Relaxed structures from a DFT study of Th at the coincidence interface of Ir(111) with β-Si3N4(0001)

They can include metastable forms and reference structures, such as a clean host or a free molecule. Learned potentials proposed many of the starting structures, and made any amorphous part.

A periodic cell (Ir124N96Si72Th), relaxed in r2SCAN with the first 67 atoms held:
293
Lattice="13.5935 0 0 -6.7967 11.7723 0 -0.6622 -0.2067 22.9038" pbc="T T T"
Ir -0.175 1.789 1.442
Ir 5.171 1.795 1.435
Ir 10.735 1.868 1.389
Ir 0.954 4.197 1.37
Ir -2.969 6.338 1.383
Ir -3.002 11.196 1.44
Ir -0.253 11.193 1.434
Ir 9.219 4.051 1.47
Ir 7.773 6.46 1.53
Ir -0.32 6.565 1.455
Ir 2.485 6.605 1.521
Ir 5.256 11.116 1.526
Ir -1.621 4.132 1.635
Ir 3.691 4.161 1.587
Ir 6.486 4.155 1.584
Ir -4.312 8.729 1.578
Ir 1.13 8.877 1.57
Ir 3.842 8.855 1.643
Ir -5.702 11.151 1.582
Ir 2.544 11.29 1.57
Ir 2.469 1.737 1.694
Ir 7.839 1.787 1.68
Ir 5.148 6.513 1.658
Ir 6.515 8.815 1.656
Ir -1.596 8.893 1.679
Si 2.797 -0.15 20.997
N 4.523 0.003 20.964
N 11.264 1.145 21
N 2.027 1.412 20.97
N 6.979 1.462 20.963
Si 5.244 1.575 20.997
N 0.154 5.288 21.009
N 8.917 5.367 21.014
N -2.249 8.92 20.965
N 1.953 9.21 21.017
N 6.962 9.413 21.047
Si -1.275 10.36 20.984
Si -1.239 2.528 21.108
Si 9.57 3.732 21.108
N 4.636 4.958 21.062
Si -1.589 5.54 21.111
Si 5.614 6.447 21.135
Si 2.742 7.613 21.112
Si 5.185 9.518 21.121
N -2.284 3.933 21.216
N 4.514 7.858 21.194
N 8.872 -0.081 22.366
Si 10.645 0.282 22.378
Si 7.887 1.444 22.43
Si 1.595 2.211 22.436
N 4.719 2.359 22.413
N 2.426 3.825 22.381
Si 4.23 4.003 22.446
Si 1.222 5.179 22.379
Si 8.481 6.345 22.387
N 6.786 6.453 22.375
N 2.162 6.594 22.355
N -4.546 8.063 22.375
Si -2.733 8.147 22.429
Si -5.604 9.538 22.435
Si 1.342 10.043 22.408
N -0.333 10.408 22.403
N 4.593 10.528 22.363
N -4.419 10.777 22.409
N -0.151 2.511 22.5
N 9.013 2.805 22.5
N -2.12 6.487 22.5
Ir 11.983 1.028 3.634
Ir 1.074 5.692 3.63
Ir 9.276 5.688 3.64
Ir 3.865 0.974 3.737
Ir 6.498 0.972 3.742
Ir 5.143 3.343 3.744
Ir 1.111 10.445 3.738
Ir -1.62 10.466 3.734
Ir 1.071 0.995 3.797
Ir 9.28 1.034 3.805
Ir -0.253 3.34 3.785
Ir 2.431 3.343 3.84
Ir 7.906 3.367 3.78
Ir 10.62 3.362 3.799
Ir -1.607 5.689 3.792
Ir 3.772 5.709 3.779
Ir 6.522 5.681 3.793
Ir -2.968 8.031 3.799
Ir 7.911 8.026 3.753
Ir -0.247 8.05 3.764
Ir 2.438 8.073 3.77
Ir 5.169 8.064 3.822
Ir -4.33 10.401 3.75
Ir 6.552 10.422 3.799
Ir 3.84 10.455 3.763
Ir 7.905 0.226 5.932
Ir -4.36 7.27 5.946
Ir -1.611 7.261 5.945
Ir -2.987 9.622 5.944
Ir -0.263 9.633 5.944
Ir -0.275 0.203 6.005
Ir 2.443 0.197 5.959
Ir 5.166 0.218 5.986
Ir 10.634 0.204 5.979
Ir -1.619 2.547 5.97
Ir 1.09 2.56 6.028
Ir 3.812 2.559 5.988
Ir 6.545 2.568 5.966
Ir 9.267 2.591 5.999
Ir -2.999 4.939 5.967
Ir -0.251 4.925 5.954
Ir 2.452 4.921 5.993
Ir 5.163 4.911 5.955
Ir 7.894 4.942 5.974
Ir 1.126 7.272 5.972
Ir 3.801 7.276 6.007
Ir 6.534 7.27 6.004
Ir -5.692 9.623 5.968
Ir 2.459 9.64 5.965
Ir 5.187 9.63 6.018
Ir -1.612 4.156 8.135
Ir -0.254 6.492 8.135
Ir -1.629 8.817 8.1
Ir 1.096 8.84 8.134
Ir -2.978 11.176 8.129
Ir -0.189 11.249 8.137
Ir 2.478 11.204 8.143
Ir -0.262 1.75 8.235
Ir 5.181 1.791 8.174
Ir 7.919 1.793 8.169
Ir 10.646 1.794 8.207
Ir 1.096 4.132 8.236
Ir 3.798 4.119 8.193
Ir 6.544 4.139 8.171
Ir 9.262 4.159 8.205
Ir -3.038 6.528 8.186
Ir 5.161 6.462 8.176
Ir 7.907 6.515 8.241
Ir -4.341 8.832 8.213
Ir 3.795 8.838 8.184
Ir 6.523 8.844 8.211
Ir -5.708 11.213 8.214
Ir 2.479 1.778 8.25
Ir 2.416 6.476 8.324
Ir 5.168 11.163 8.317
Ir -1.673 5.816 10.241
Ir -1.463 10.373 10.174
Ir 9.291 0.99 10.313
Ir -0.323 3.252 10.345
Ir 5.113 8.025 10.338
Ir -0.3 8.057 10.284
Ir 1.172 10.393 10.344
Ir -4.35 10.45 10.346
Ir 4.004 0.855 10.364
Ir 1.058 0.963 10.407
Ir 6.719 0.986 10.431
Ir 5.292 3.255 10.381
Ir 7.985 3.365 10.417
Ir 10.656 3.429 10.426
Ir 3.827 5.655 10.387
Ir 6.539 5.691 10.382
Ir 7.869 8.095 10.449
Ir 11.9 0.93 10.487
Ir 9.214 5.8 10.495
Ir 6.553 10.364 10.511
Ir 0.95 5.69 10.557
Ir -2.941 8.209 10.584
Ir 2.315 8.007 10.664
Ir 3.782 10.353 10.675
Th 2.454 3.316 11.2
N 2.164 9.664 11.969
Si 5.215 1.826 12.413
N 6.988 9.325 12.389
Si -1.436 10.377 12.439
Si -4.201 11.595 12.432
N 4.341 0.2 12.476
N 11.588 1.087 12.52
N 6.831 1.323 12.516
N 1.775 1.358 12.519
Si -1.181 2.579 12.493
Si 9.362 3.768 12.46
N -2.404 3.869 12.515
N 0.156 5.426 12.533
N 8.99 5.427 12.53
Si -1.574 5.522 12.493
Si 5.776 6.285 12.463
Si 3.218 6.904 12.505
N 4.777 7.806 12.482
N -2.354 8.904 12.495
Si 5.231 9.515 12.461
N 4.226 5.379 12.653
Si 1.546 10.223 13.643
N 9.076 0.048 13.695
N -0.247 10.32 13.748
Si 10.858 0.214 13.789
Si 7.962 1.419 13.785
N 2.2 3.899 13.756
N -4.582 7.877 13.84
Si -5.592 9.308 13.811
Si 1.415 2.252 13.934
N 4.71 2.638 13.883
N 8.942 2.878 13.886
Si 3.944 4.205 13.949
Si 1.138 5.375 13.894
Si 8.379 6.258 13.876
N -2.095 6.413 13.906
N 2.243 6.749 13.921
Si -2.83 8.016 13.851
N 4.741 10.356 13.895
N -4.595 10.732 13.893
N -0.258 2.606 13.977
N 6.622 6.308 13.952
N 2.003 9.317 15.146
N 4.518 0.015 15.213
Si -1.229 10.326 15.235
N 11.312 1.051 15.286
N 1.998 1.435 15.336
N 6.99 1.448 15.271
Si 5.233 1.653 15.272
Si 9.508 3.747 15.308
N -2.322 3.934 15.309
N 0.178 5.393 15.34
N 8.829 5.373 15.329
Si -1.597 5.553 15.333
Si 5.566 6.428 15.342
Si 2.735 7.702 15.278
N 4.511 7.858 15.262
N -2.275 8.892 15.285
N 6.997 9.296 15.279
Si 5.242 9.481 15.309
Si -4.049 11.587 15.295
Si -1.287 2.51 15.354
N 4.491 5.014 15.371
Si 1.529 10.162 16.641
N 9.039 0.008 16.676
Si 10.803 0.191 16.712
Si 7.992 1.443 16.699
N 4.746 2.51 16.723
N 2.237 3.948 16.725
Si 1.196 5.398 16.747
Si 8.324 6.237 16.747
N 2.217 6.854 16.728
N -4.553 7.859 16.736
Si -2.789 8.047 16.723
Si -5.601 9.287 16.721
N -0.237 10.317 16.671
N 4.742 10.345 16.742
N -4.564 10.734 16.726
Si 1.507 2.324 16.756
N -0.26 2.49 16.774
N 9.019 2.889 16.75
Si 4.005 4.124 16.78
N -2.063 6.426 16.767
N 6.552 6.414 16.773
N 4.515 0.007 18.116
N 7.007 1.458 18.142
Si 5.236 1.629 18.149
N -2.267 8.896 18.149
N 2.012 9.296 18.11
Si -1.232 10.343 18.122
N 11.315 1.047 18.155
N 2.005 1.445 18.168
Si -1.253 2.495 18.209
Si 9.537 3.747 18.193
N -2.291 3.932 18.222
N 4.528 4.982 18.203
N 0.202 5.398 18.178
N 8.8 5.36 18.178
Si -1.569 5.555 18.204
Si 5.559 6.434 18.215
Si 2.745 7.68 18.176
N 4.509 7.861 18.2
N 6.995 9.316 18.167
Si 5.226 9.483 18.191
Si -4.049 11.591 18.154
N 9.049 0.001 19.614
Si 10.812 0.195 19.59
Si 8.011 1.447 19.574
Si 1.517 2.322 19.596
N -0.254 2.484 19.642
N 4.744 2.497 19.583
N 9.038 2.897 19.636
N 2.252 3.945 19.644
Si 4.034 4.119 19.635
Si 1.2 5.382 19.604
Si 8.321 6.232 19.608
N -2.05 6.417 19.642
N 6.561 6.433 19.637
N 2.248 6.809 19.608
N -4.56 7.86 19.637
Si -2.787 8.035 19.581
Si -5.607 9.311 19.609
Si 1.521 10.143 19.569
N -0.237 10.332 19.555
N 4.725 10.347 19.619
N -4.554 10.735 19.582

A periodic cell (Ir124N96Si72Th), relaxed in r2SCAN with the first 67 atoms held:
293
Lattice="13.5935 0 0 -6.7967 11.7723 0 -0.6622 -0.2067 22.9038" pbc="T T T"
Ir -0.175 1.789 1.442
Ir 5.171 1.795 1.435
Ir 10.735 1.868 1.389
Ir 0.954 4.197 1.37
Ir -2.969 6.338 1.383
Ir -3.002 11.196 1.44
Ir -0.253 11.193 1.434
Ir 9.219 4.051 1.47
Ir 7.773 6.46 1.53
Ir -0.32 6.565 1.455
Ir 2.485 6.605 1.521
Ir 5.256 11.116 1.526
Ir -1.621 4.132 1.635
Ir 3.691 4.161 1.587
Ir 6.486 4.155 1.584
Ir -4.312 8.729 1.578
Ir 1.13 8.877 1.57
Ir 3.842 8.855 1.643
Ir -5.702 11.151 1.582
Ir 2.544 11.29 1.57
Ir 2.469 1.737 1.694
Ir 7.839 1.787 1.68
Ir 5.148 6.513 1.658
Ir 6.515 8.815 1.656
Ir -1.596 8.893 1.679
Si 2.797 -0.15 20.997
N 4.523 0.003 20.964
N 11.264 1.145 21
N 2.027 1.412 20.97
N 6.979 1.462 20.963
Si 5.244 1.575 20.997
N 0.154 5.288 21.009
N 8.917 5.367 21.014
N -2.249 8.92 20.965
N 1.953 9.21 21.017
N 6.962 9.413 21.047
Si -1.275 10.36 20.984
Si -1.239 2.528 21.108
Si 9.57 3.732 21.108
N 4.636 4.958 21.062
Si -1.589 5.54 21.111
Si 5.614 6.447 21.135
Si 2.742 7.613 21.112
Si 5.185 9.518 21.121
N -2.284 3.933 21.216
N 4.514 7.858 21.194
N 8.872 -0.081 22.366
Si 10.645 0.282 22.378
Si 7.887 1.444 22.43
Si 1.595 2.211 22.436
N 4.719 2.359 22.413
N 2.426 3.825 22.381
Si 4.23 4.003 22.446
Si 1.222 5.179 22.379
Si 8.481 6.345 22.387
N 6.786 6.453 22.375
N 2.162 6.594 22.355
N -4.546 8.063 22.375
Si -2.733 8.147 22.429
Si -5.604 9.538 22.435
Si 1.342 10.043 22.408
N -0.333 10.408 22.403
N 4.593 10.528 22.363
N -4.419 10.777 22.409
N -0.151 2.511 22.5
N 9.013 2.805 22.5
N -2.12 6.487 22.5
Ir 11.989 1.024 3.633
Ir 1.078 5.685 3.633
Ir 9.281 5.679 3.64
Ir 3.87 0.968 3.732
Ir 6.499 0.963 3.733
Ir 5.15 3.34 3.743
Ir -4.33 10.385 3.741
Ir 1.117 10.442 3.727
Ir -1.623 10.459 3.738
Ir 1.079 0.984 3.8
Ir 9.289 1.029 3.792
Ir -0.251 3.338 3.785
Ir 2.434 3.336 3.831
Ir 7.912 3.368 3.786
Ir 10.632 3.359 3.805
Ir -1.608 5.691 3.784
Ir 3.782 5.705 3.784
Ir 6.531 5.68 3.781
Ir -2.965 8.02 3.8
Ir -0.242 8.039 3.763
Ir 7.913 8.025 3.775
Ir 2.445 8.07 3.763
Ir 5.179 8.054 3.824
Ir 3.853 10.445 3.765
Ir 6.564 10.414 3.802
Ir 7.917 0.216 5.922
Ir -2.962 9.624 5.926
Ir -0.244 9.627 5.93
Ir -0.269 0.191 6.012
Ir 2.448 0.199 5.975
Ir 5.183 0.217 5.971
Ir 10.642 0.193 5.974
Ir -1.614 2.532 5.97
Ir 1.09 2.544 6.008
Ir 3.821 2.547 5.977
Ir 6.553 2.551 5.953
Ir 9.274 2.567 5.983
Ir -2.982 4.924 5.979
Ir -0.233 4.905 5.966
Ir 2.462 4.923 5.969
Ir 5.162 4.896 5.972
Ir 7.897 4.917 5.965
Ir -1.601 7.249 5.954
Ir -4.352 7.263 5.962
Ir 1.137 7.27 5.965
Ir 3.814 7.273 6.011
Ir 6.54 7.253 6.02
Ir -5.683 9.61 6
Ir 2.468 9.629 5.957
Ir 5.185 9.629 5.999
Ir -1.589 4.127 8.15
Ir -0.226 6.479 8.12
Ir -1.597 8.819 8.106
Ir 1.116 8.832 8.126
Ir -2.946 11.165 8.106
Ir -0.177 11.24 8.128
Ir 2.498 11.19 8.137
Ir 2.483 1.74 8.225
Ir 5.203 1.774 8.164
Ir 7.925 1.781 8.168
Ir 10.659 1.777 8.202
Ir 1.11 4.136 8.199
Ir 3.809 4.123 8.174
Ir 6.556 4.114 8.174
Ir 9.272 4.124 8.192
Ir -3.026 6.525 8.188
Ir 5.181 6.462 8.198
Ir 7.909 6.486 8.216
Ir -4.331 8.824 8.223
Ir 3.819 8.83 8.189
Ir -5.705 11.191 8.225
Ir -0.258 1.746 8.254
Ir 2.436 6.476 8.335
Ir 6.553 8.818 8.256
Ir 5.184 11.154 8.327
Ir -1.628 5.797 10.235
Ir -1.463 10.413 10.165
Ir 9.3 0.984 10.312
Ir 2.46 3.32 10.332
Ir -0.216 8.009 10.282
Ir 5.058 7.963 10.348
Ir 1.182 10.38 10.337
Ir -4.303 10.493 10.311
Ir 3.947 0.91 10.398
Ir 6.724 0.968 10.439
Ir 5.212 3.246 10.402
Ir -0.223 3.256 10.42
Ir 7.965 3.338 10.406
Ir 10.711 3.362 10.418
Ir 6.486 5.626 10.377
Ir 9.294 5.663 10.38
Ir 11.889 0.943 10.5
Ir 1.177 1.037 10.499
Ir 3.806 5.537 10.467
Ir -2.808 8.189 10.52
Ir 6.582 10.42 10.459
Ir 0.996 5.601 10.606
Ir 2.324 7.998 10.652
Ir 3.817 10.349 10.681
Th 8.056 8.015 11.187
N 2.159 9.669 11.97
Si 5.156 1.842 12.418
Si 9.335 3.804 12.437
Si -1.449 10.399 12.432
N 4.313 0.205 12.496
N 11.569 1.087 12.535
N 1.681 1.237 12.51
N 6.789 1.347 12.502
Si -1.198 2.583 12.505
N -2.426 3.876 12.508
N 0.128 5.436 12.536
Si -1.596 5.531 12.494
N 8.973 5.478 12.523
Si 5.721 6.253 12.472
Si 3.191 6.897 12.508
N 4.755 7.821 12.492
N -2.354 8.912 12.48
Si 5.143 9.561 12.512
Si -4.216 11.555 12.464
N 6.875 9.558 12.571
N 4.203 5.387 12.651
Si 1.528 10.24 13.644
N 9.036 0.078 13.689
N -4.67 7.929 13.74
N -0.267 10.337 13.745
Si 10.813 0.24 13.809
Si 7.927 1.449 13.772
Si 1.439 2.3 13.828
N 2.172 3.914 13.786
Si -2.848 8.046 13.838
N 4.691 2.645 13.886
N 8.911 2.914 13.869
Si 3.878 4.185 13.901
Si 1.131 5.343 13.883
Si 8.351 6.239 13.903
N -2.135 6.433 13.903
N 2.213 6.751 13.916
Si -5.684 9.428 13.945
N -0.259 2.626 13.961
N 6.598 6.319 13.95
N 4.619 10.363 13.953
N -4.567 10.724 13.955
N 1.972 9.324 15.145
N 4.512 0.037 15.228
Si -1.248 10.347 15.234
Si 2.744 -0.137 15.319
N 11.29 1.076 15.295
N 1.989 1.465 15.291
N 6.975 1.472 15.266
Si 5.22 1.679 15.271
Si -1.282 2.525 15.34
Si 9.502 3.753 15.3
N -2.333 3.949 15.298
N 4.463 5.012 15.341
N 0.157 5.407 15.334
N 8.818 5.389 15.341
Si -1.61 5.57 15.329
Si 5.523 6.424 15.344
Si 2.699 7.703 15.271
N 4.479 7.863 15.272
N -2.307 8.906 15.278
Si 5.17 9.495 15.347
N 6.938 9.338 15.366
Si 1.511 10.169 16.64
N 9.02 0.02 16.673
Si 10.781 0.212 16.721
Si 7.976 1.455 16.692
Si 1.5 2.336 16.724
N 4.734 2.526 16.726
N 9.008 2.901 16.743
N 2.221 3.962 16.736
Si 1.177 5.403 16.739
N 2.196 6.862 16.727
N -4.577 7.878 16.714
Si -2.804 8.058 16.721
N -0.256 10.323 16.669
N -4.577 10.758 16.742
N -0.269 2.499 16.767
Si 3.986 4.138 16.763
Si 8.299 6.251 16.756
N -2.08 6.438 16.767
N 6.53 6.42 16.769
Si -5.617 9.317 16.768
N 4.702 10.359 16.777
N 4.507 0.018 18.122
N 6.998 1.469 18.139
Si 5.227 1.641 18.148
N -2.281 8.903 18.148
N 1.998 9.302 18.108
Si -1.244 10.352 18.123
Si 2.74 -0.161 18.163
N 11.304 1.06 18.162
N 1.997 1.459 18.154
Si -1.257 2.504 18.204
Si 9.53 3.755 18.189
N -2.299 3.941 18.216
N 4.516 4.989 18.197
N 0.19 5.406 18.177
N 8.789 5.37 18.177
Si -1.577 5.563 18.201
Si 5.544 6.438 18.216
Si 2.731 7.685 18.173
N 4.498 7.868 18.205
N 6.981 9.327 18.197
Si 5.208 9.491 18.209
N 9.042 0.005 19.612
Si 10.805 0.201 19.593
Si 8.006 1.452 19.569
Si 1.514 2.326 19.589
N -0.258 2.488 19.64
N 4.741 2.502 19.586
N 9.033 2.902 19.632
N 2.247 3.95 19.648
Si 4.028 4.123 19.631
Si 1.195 5.385 19.6
Si 8.315 6.235 19.611
N -2.055 6.42 19.644
N 6.556 6.436 19.635
N 2.242 6.813 19.607
N -4.564 7.864 19.634
Si -2.789 8.037 19.582
Si -5.607 9.317 19.622
Si 1.516 10.146 19.569
N -0.243 10.335 19.553
N 4.715 10.353 19.632
N -4.557 10.741 19.586

A periodic cell (Ir124N96Si72Th), relaxed in r2SCAN with the first 67 atoms held:
293
Lattice="13.5935 0 0 -6.7967 11.7723 0 -0.6622 -0.2067 22.9038" pbc="T T T"
Ir -0.175 1.789 1.442
Ir 5.171 1.795 1.435
Ir 10.735 1.868 1.389
Ir 0.954 4.197 1.37
Ir -2.969 6.338 1.383
Ir -3.002 11.196 1.44
Ir -0.253 11.193 1.434
Ir 9.219 4.051 1.47
Ir 7.773 6.46 1.53
Ir -0.32 6.565 1.455
Ir 2.485 6.605 1.521
Ir 5.256 11.116 1.526
Ir -1.621 4.132 1.635
Ir 3.691 4.161 1.587
Ir 6.486 4.155 1.584
Ir -4.312 8.729 1.578
Ir 1.13 8.877 1.57
Ir 3.842 8.855 1.643
Ir -5.702 11.151 1.582
Ir 2.544 11.29 1.57
Ir 2.469 1.737 1.694
Ir 7.839 1.787 1.68
Ir 5.148 6.513 1.658
Ir 6.515 8.815 1.656
Ir -1.596 8.893 1.679
Si 2.797 -0.15 20.997
N 4.523 0.003 20.964
N 11.264 1.145 21
N 2.027 1.412 20.97
N 6.979 1.462 20.963
Si 5.244 1.575 20.997
N 0.154 5.288 21.009
N 8.917 5.367 21.014
N -2.249 8.92 20.965
N 1.953 9.21 21.017
N 6.962 9.413 21.047
Si -1.275 10.36 20.984
Si -1.239 2.528 21.108
Si 9.57 3.732 21.108
N 4.636 4.958 21.062
Si -1.589 5.54 21.111
Si 5.614 6.447 21.135
Si 2.742 7.613 21.112
Si 5.185 9.518 21.121
N -2.284 3.933 21.216
N 4.514 7.858 21.194
N 8.872 -0.081 22.366
Si 10.645 0.282 22.378
Si 7.887 1.444 22.43
Si 1.595 2.211 22.436
N 4.719 2.359 22.413
N 2.426 3.825 22.381
Si 4.23 4.003 22.446
Si 1.222 5.179 22.379
Si 8.481 6.345 22.387
N 6.786 6.453 22.375
N 2.162 6.594 22.355
N -4.546 8.063 22.375
Si -2.733 8.147 22.429
Si -5.604 9.538 22.435
Si 1.342 10.043 22.408
N -0.333 10.408 22.403
N 4.593 10.528 22.363
N -4.419 10.777 22.409
N -0.151 2.511 22.5
N 9.013 2.805 22.5
N -2.12 6.487 22.5
Ir 11.975 1.024 3.635
Ir 1.065 5.69 3.631
Ir 9.267 5.683 3.641
Ir 3.858 0.968 3.737
Ir 6.491 0.969 3.736
Ir 5.138 3.343 3.746
Ir -4.336 10.389 3.738
Ir 1.097 10.441 3.736
Ir -1.635 10.463 3.736
Ir 1.069 0.99 3.793
Ir 9.267 1.027 3.801
Ir -0.266 3.341 3.781
Ir 2.42 3.34 3.826
Ir 7.891 3.365 3.781
Ir 10.612 3.36 3.803
Ir -1.623 5.697 3.782
Ir 3.768 5.707 3.781
Ir 6.521 5.684 3.786
Ir -2.978 8.029 3.811
Ir -0.261 8.039 3.768
Ir 7.902 8.022 3.76
Ir 2.427 8.073 3.763
Ir 5.16 8.059 3.818
Ir 6.545 10.418 3.798
Ir 3.831 10.452 3.757
Ir 7.89 0.218 5.933
Ir -0.273 9.629 5.928
Ir -0.296 0.206 5.99
Ir 2.43 0.202 5.974
Ir 5.155 0.208 5.985
Ir 10.616 0.198 5.982
Ir -1.638 2.534 5.957
Ir 1.067 2.551 6.003
Ir 3.797 2.551 5.975
Ir 6.533 2.56 5.963
Ir 9.249 2.574 5.987
Ir -3.01 4.915 5.961
Ir -0.257 4.91 5.963
Ir 2.438 4.929 5.964
Ir 5.139 4.896 5.969
Ir 7.872 4.93 5.985
Ir -4.377 7.266 5.962
Ir -1.632 7.256 5.968
Ir 1.108 7.272 5.966
Ir 3.783 7.277 6
Ir 6.51 7.261 6.005
Ir -5.721 9.627 5.954
Ir -3.006 9.619 5.962
Ir 2.441 9.634 5.953
Ir 5.161 9.63 6.005
Ir -1.627 4.126 8.133
Ir -0.273 6.49 8.128
Ir 1.074 8.843 8.116
Ir -2.983 11.162 8.14
Ir -0.205 11.236 8.133
Ir 2.459 11.19 8.149
Ir -0.289 1.75 8.236
Ir 2.453 1.747 8.222
Ir 5.176 1.778 8.163
Ir 7.9 1.779 8.167
Ir 10.631 1.79 8.21
Ir 1.082 4.143 8.193
Ir 3.778 4.132 8.177
Ir 6.518 4.118 8.179
Ir 9.241 4.132 8.208
Ir -3.047 6.494 8.169
Ir 5.129 6.461 8.173
Ir 7.875 6.519 8.246
Ir -4.37 8.823 8.202
Ir -1.658 8.816 8.159
Ir 3.768 8.836 8.177
Ir 6.484 8.845 8.196
Ir -5.75 11.208 8.188
Ir 2.401 6.482 8.34
Ir 5.154 11.165 8.314
Ir -1.639 5.753 10.225
Ir -1.491 10.437 10.208
Ir 9.283 0.985 10.315
Ir 2.445 3.326 10.325
Ir -0.248 7.998 10.265
Ir 5.004 7.985 10.332
Ir -4.35 10.526 10.313
Ir 3.916 0.916 10.371
Ir 6.709 0.975 10.427
Ir -0.25 3.262 10.399
Ir 5.187 3.274 10.407
Ir 7.904 3.301 10.44
Ir 10.661 3.399 10.426
Ir 6.486 5.668 10.377
Ir 9.12 5.684 10.42
Ir 7.696 8.072 10.449
Ir 1.135 10.355 10.361
Ir 11.887 0.934 10.477
Ir 1.136 1.065 10.505
Ir 3.788 5.541 10.481
Ir 6.56 10.428 10.48
Ir 0.972 5.622 10.591
Ir 2.32 7.992 10.662
Ir 3.779 10.363 10.668
Th -3.125 8.103 11.102
N 2.175 9.67 11.974
N 7.012 9.297 12.348
Si 5.204 1.903 12.415
Si 5.246 9.534 12.435
Si -4.18 11.594 12.447
N 4.341 0.293 12.49
N 11.625 1.105 12.506
N 1.709 1.276 12.493
N 6.829 1.363 12.506
Si -1.147 2.599 12.497
Si 9.399 3.782 12.453
N -2.376 3.886 12.524
N 0.175 5.442 12.541
N 9.022 5.444 12.511
Si -1.539 5.531 12.514
Si 5.798 6.328 12.468
Si 3.232 6.911 12.515
N 4.777 7.834 12.47
Si -1.359 10.545 12.513
N 4.267 5.421 12.654
N -2.285 9.173 12.862
N 9.122 0.085 13.681
Si 1.599 10.26 13.67
Si 10.9 0.24 13.78
Si 7.979 1.441 13.776
Si 1.483 2.326 13.824
N 2.224 3.936 13.787
N -4.494 7.908 13.766
Si -5.575 9.327 13.8
N -0.16 10.437 13.812
N 4.748 2.681 13.894
N 8.964 2.903 13.878
Si 3.932 4.217 13.898
Si 1.177 5.358 13.891
Si 8.419 6.27 13.862
N 6.666 6.36 13.944
N -2.054 6.477 13.931
N 2.254 6.767 13.923
N 4.784 10.377 13.879
N -4.584 10.74 13.906
N -0.216 2.648 13.957
Si -2.74 8.113 14.066
N 4.539 0.044 15.213
N 2.044 9.339 15.161
N 11.353 1.073 15.277
N 2.025 1.474 15.279
N 7.016 1.471 15.265
Si 5.257 1.69 15.264
Si -1.238 2.534 15.335
Si 9.538 3.764 15.303
N -2.293 3.958 15.301
N 4.509 5.031 15.344
N 0.201 5.411 15.342
N 8.861 5.399 15.32
Si 5.584 6.433 15.332
Si 2.757 7.711 15.279
N 4.536 7.87 15.253
N 7.027 9.29 15.265
Si 5.266 9.489 15.296
Si -1.181 10.385 15.28
Si -4.04 11.629 15.289
Si -1.562 5.574 15.351
N -2.206 8.933 15.462
N 9.072 0.029 16.671
Si 10.836 0.209 16.699
Si 8.014 1.458 16.694
Si 1.536 2.34 16.718
N 4.767 2.53 16.721
N 9.042 2.907 16.742
N 2.259 3.966 16.734
Si 1.217 5.407 16.747
Si 8.34 6.248 16.746
N 2.235 6.868 16.731
N -4.527 7.872 16.732
Si -5.578 9.307 16.715
Si 1.564 10.183 16.657
N -0.197 10.36 16.713
N 4.771 10.357 16.729
N -4.554 10.76 16.718
N -0.234 2.506 16.767
Si 4.025 4.145 16.757
N -2.046 6.428 16.794
N 6.571 6.421 16.768
Si -2.761 8.049 16.819
N 4.528 0.017 18.119
N 2.019 1.459 18.15
N 7.023 1.471 18.136
Si 5.249 1.642 18.143
N 2.035 9.309 18.121
Si -1.213 10.359 18.145
N 11.338 1.052 18.151
Si -1.23 2.499 18.201
Si 9.553 3.754 18.192
N -2.274 3.933 18.224
N 4.541 4.991 18.197
N 0.217 5.404 18.18
N 8.813 5.368 18.177
Si -1.55 5.549 18.216
Si 5.571 6.439 18.209
Si 2.761 7.688 18.179
N 4.526 7.87 18.197
N -2.248 8.907 18.214
N 7.011 9.323 18.159
Si 5.241 9.491 18.183
Si -4.04 11.607 18.151
N 9.059 0.009 19.613
Si 10.823 0.199 19.584
Si 8.016 1.452 19.573
Si 1.527 2.325 19.586
N -0.245 2.486 19.643
N 4.753 2.501 19.581
N 9.044 2.902 19.633
N 2.261 3.949 19.648
Si 4.043 4.123 19.625
Si 1.21 5.383 19.606
Si 8.323 6.232 19.608
N -2.047 6.413 19.65
N 6.566 6.435 19.637
N 2.257 6.813 19.608
N -4.556 7.86 19.64
Si -2.784 8.028 19.607
Si -5.602 9.317 19.608
Si 1.534 10.152 19.575
N -0.223 10.345 19.573
N 4.735 10.351 19.615
N -4.551 10.743 19.578
